Relaxed structures from a DFT study of a free-standing (110) film of 8 cation layers cut from polar orthorhombic (Pca21) Hf0.5Zr0.5O2; polar axis c, Hf and Zr in alternate planes, with 1 HCl taken up on each face per 37 Å² cell

They can include metastable forms, forms that only their symmetry keeps from distorting, and reference structures, such as a clean host or a free molecule. Many lattices were held, and may come from another functional. Learned potentials proposed many of the starting structures, and made any amorphous part.

A film (2 Cl, 2 H, 8 Hf, 32 O and 8 Zr atoms), relaxed in r2SCAN+rVV10:
52
Lattice="5.0607 0 0 0 7.2744 0 0 0 31.2" pbc="T T F"
Cl 1.67 2.933 7.016
H 3.053 1.345 8.236
O 3.004 0.745 8.995
O 0.012 5.359 9.088
Zr 1.237 3.688 9.291
O 2.447 5.376 9.328
Hf 1.227 6.992 9.574
O 0.457 1.683 9.713
O 3.012 3.211 10.306
Hf 3.786 5.193 10.819
Zr 3.821 1.493 10.951
O 0.416 3.982 11.24
O 5.036 6.857 11.224
O 2.505 7.085 11.228
O 5.05 1.753 12.675
O 3.011 4.674 12.66
O 2.521 1.92 12.81
Zr 1.249 0.053 12.97
Hf 1.244 3.563 13.057
O 0.544 5.504 13.565
O 3.09 7.038 14.002
Hf 3.774 1.716 14.498
Zr 3.763 5.219 14.621
O 5.038 3.369 14.763
O 0.532 0.633 14.881
O 2.508 3.513 14.89
O 3.062 1.158 16.319
O 5.037 5.553 16.311
O 2.507 5.696 16.437
Zr 1.232 3.846 16.579
Hf 1.244 0.075 16.702
O 0.558 2.028 17.196
O 3.075 3.561 17.633
Hf 3.772 5.502 18.143
Zr 3.778 1.738 18.23
O 5.05 7.145 18.389
O 2.519 0.038 18.526
O 0.48 4.392 18.539
O 5.032 1.981 19.973
O 2.503 2.209 19.976
O 2.945 5.083 19.96
Zr 1.287 0.299 20.247
Hf 1.253 3.873 20.381
O 0.478 5.856 20.89
O 2.987 0.108 21.484
Hf 3.754 2.074 21.628
O 4.975 3.69 21.871
Zr 3.766 5.379 21.911
O 2.541 3.708 22.114
O 0.472 1.047 22.205
H 0.52 0.447 22.964
Cl 4.203 6.133 24.184
